Relaxed surfaces of BeSiP2 (P-4m2)

Miller indices refer to the conventional cell with roughly a = 3.6 Å, c = 5.1 Å. A slab's termination, or an adsorbate's site, needn't be the most stable one. Unless it was free, the lattice is the bulk crystal's, which may come from another functional.

A (001) slab (6 Be, 12 P and 6 Si atoms), relaxed in r2SCAN:
24
Lattice="5.0999 0 0 0 5.0999 0 0 0 29.0772" pbc="T T F"
Be 0 0 7.82
P 1.395 1.395 8.006
P 3.705 3.705 8.006
Si 2.55 0 9.41
Si 0 2.55 9.41
P 3.825 1.275 10.789
P 1.275 3.825 10.789
Be 0 0 11.98
Be 2.55 2.55 11.979
P 1.275 1.275 13.173
P 3.825 3.825 13.173
Si 2.55 0 14.539
Si 0 2.55 14.539
P 3.825 1.275 15.905
P 1.275 3.825 15.905
Be 0 0 17.098
Be 2.55 2.55 17.097
P 1.275 1.275 18.288
P 3.825 3.825 18.288
Si 2.55 0 19.667
Si 0 2.55 19.667
P 3.945 1.155 21.071
P 1.155 3.945 21.071
Be 2.55 2.55 21.257

A (001) slab (6 Be, 12 P and 6 Si atoms), relaxed in r2SCAN with the first 8 atoms held:
24
Lattice="3.6062 0 0 0 7.2123 0 0 0 27.8837" pbc="T T F"
Be 0 0 11.979
Be 0 3.606 11.979
P 1.803 0 13.173
P 1.803 3.606 13.173
Si 1.803 1.803 14.539
Si 1.803 5.409 14.539
P 0 1.803 15.905
P 0 5.409 15.905
Be 0 4.36 7.415
Be 0 6.464 7.409
P 1.803 0.052 8.047
P 1.803 3.552 8.045
Si 1.803 5.408 9.374
Si 1.803 1.803 9.451
P 0 1.803 10.806
P 0 5.409 10.774
Be 0 3.606 17.004
Be 0 0 17.199
P 1.803 3.605 18.098
P 1.803 0 18.489
Si 1.803 1.999 19.647
Si 1.803 5.211 19.645
P 0 2.454 21.012
P 0 4.75 21.009

A (112) slab (7 Be, 14 P and 7 Si atoms), relaxed in r2SCAN:
28
Lattice="5.0999 0 0 0 7.2259 0 0 0 24.6805" pbc="T T F"
P 1.251 3.688 6.728
P 1.22 0.008 6.778
Si 2.24 1.9 7.343
Be 2.295 5.438 7.289
Be 0.103 3.623 8.649
Si 0.051 0.003 8.695
P 3.894 5.357 8.657
P 3.914 1.893 8.797
Be 2.59 1.834 10.55
P 1.321 3.584 10.463
Si 2.615 5.436 10.54
P 1.325 0.072 10.583
Be 0.065 0.027 12.34
P 3.886 1.772 12.273
Si 0.06 3.64 12.34
P 3.886 5.508 12.407
Si 2.615 1.844 14.141
Be 2.59 5.446 14.131
P 1.325 7.208 14.098
P 1.321 3.696 14.217
P 3.914 5.387 15.884
Si 0.051 0.052 15.985
P 3.894 1.923 16.024
Be 0.103 3.657 16.032
Si 2.24 5.38 17.338
Be 2.295 1.842 17.391
P 1.22 0.046 17.903
P 1.251 3.592 17.953

A (100) slab (4 Be, 8 P and 4 Si atoms), relaxed in r2SCAN with the first 8 atoms held:
16
Lattice="3.6062 0 0 0 5.1191 0 0 0 26.3416" pbc="T T F"
Be 0 0 10.466
P 1.803 1.193 10.466
Si 1.803 2.56 12.269
P 0 3.926 12.269
Be 0 0 14.072
P 1.803 1.193 14.072
Si 1.803 2.56 15.875
P 0 3.926 15.875
P 1.803 1.232 6.805
Be 0 0.31 7.238
Si 1.803 2.505 8.592
P 0 3.877 8.676
P 1.803 1.191 17.686
Be 0 5.094 17.73
Si 1.803 2.933 19.044
P 0 3.98 19.745

A (101) slab (5 Be, 10 P and 5 Si atoms), relaxed in r2SCAN with the first 4 atoms held:
20
Lattice="3.6062 0 0 0 6.2617 0 0 0 26.2991" pbc="T T F"
Be 0 0.031 12.756
Si 1.803 3.162 12.756
P 1.803 1.007 13.444
P 0 4.279 13.543
Si 1.803 1.121 6.674
Be 0 4.204 7.294
P 1.803 5.254 7.534
P 0 2.142 7.593
Be 0 2.126 9.804
Si 1.803 5.25 9.815
P 1.803 3.094 10.487
P 0 0.112 10.584
Si 1.803 1.092 15.718
Be 0 4.25 15.704
P 1.803 5.21 16.342
P 0 2.236 16.537
Si 1.803 5.152 18.613
Be 0 1.835 18.814
P 1.803 2.901 18.899
P 0 6.08 19.585

A (211) slab (7 Be, 14 P and 7 Si atoms), relaxed in r2SCAN with the first 12 atoms held:
28
Lattice="6.2617 0 0 -2.1081 6.9115 0 0 0 23.3596" pbc="T T F"
P 6.199 0.038 9.936
P -0.976 3.409 9.988
Si 3.131 2.822 10.347
Be 2.077 6.278 10.347
P 3.209 0.894 11.526
P 2.014 4.434 11.475
Si 1.054 0.307 11.885
Be 0 3.763 11.885
P -0.063 1.919 13.013
P -0.976 5.29 13.065
Be 4.185 1.248 13.423
Si 3.131 4.704 13.423
P 5.504 0.877 6.831
P 3.959 5.589 6.781
Be 2.374 4.501 7.591
Si 3.527 0.846 7.691
P 2.122 2.503 8.301
P 0.959 5.773 8.44
Be 0.023 1.811 8.761
Si -1.219 5.338 8.776
P 3.161 2.766 14.581
P 2.042 6.339 14.553
Si 0.959 2.259 15.052
Be 0.024 5.569 15.09
Be 4.331 3.791 16.033
Si 3.739 5.961 16.022
P 1.252 0.383 16.267
P 0.084 3.809 16.328

A (210) slab (14 Be, 28 P and 14 Si atoms), relaxed in r2SCAN:
56
Lattice="8.0636 0 0 0 10.2381 0 0 0 25.0091" pbc="T T F"
P 5.24 9.499 6.966
P 6.825 0.786 7.483
P 7.104 6.309 7.511
Si 1.063 7.043 7.535
Be 2.611 5.501 8.009
Be 3.488 9.967 8.013
P 1.544 3.777 8.24
Si 5.738 7.849 8.439
P 1.596 9.049 8.457
Si 5.779 2.135 8.806
Be 0.072 5.088 9.139
P 4.077 6.445 9.224
Be 8.013 0.017 9.256
P 3.861 1.273 9.355
Si 2.296 2.746 10.021
P 6.456 3.918 10.003
Si 2.451 7.743 10.142
P 6.496 9.052 10.171
P 0.776 1.261 10.842
Be 4.831 5.15 10.82
Be 4.861 0.011 10.93
P 0.819 6.337 10.879
Si 7.24 2.586 11.691
P 3.212 3.983 11.669
P 3.228 9.111 11.747
Si 7.3 7.7 11.75
Be 1.58 0.075 12.49
P 5.637 1.217 12.533
Be 1.645 5.194 12.52
P 5.652 6.336 12.476
Si 3.989 2.581 13.259
P 8.061 3.992 13.262
Si 4.049 7.705 13.318
P 0.013 9.102 13.34
P 2.407 1.217 14.13
Be 6.428 5.13 14.079
Be 6.458 0.031 14.189
P 2.45 6.38 14.167
P 4.793 3.933 14.838
Si 0.775 2.624 14.867
Si 0.929 7.865 14.988
P 4.833 9.037 15.006
P 7.429 6.392 15.654
P 7.212 1.326 15.785
Be 3.276 5.136 15.753
Be 3.154 10.207 15.87
Si 5.51 7.254 16.203
Si 5.551 2.73 16.57
P 1.629 3.93 16.552
P 1.681 8.896 16.769
Be 0.614 0.382 17
Be 7.801 4.848 16.996
P 4.185 1.19 17.499
Si 2.163 1.924 17.474
P 4.464 5.905 17.526
P 6.049 4.38 18.043
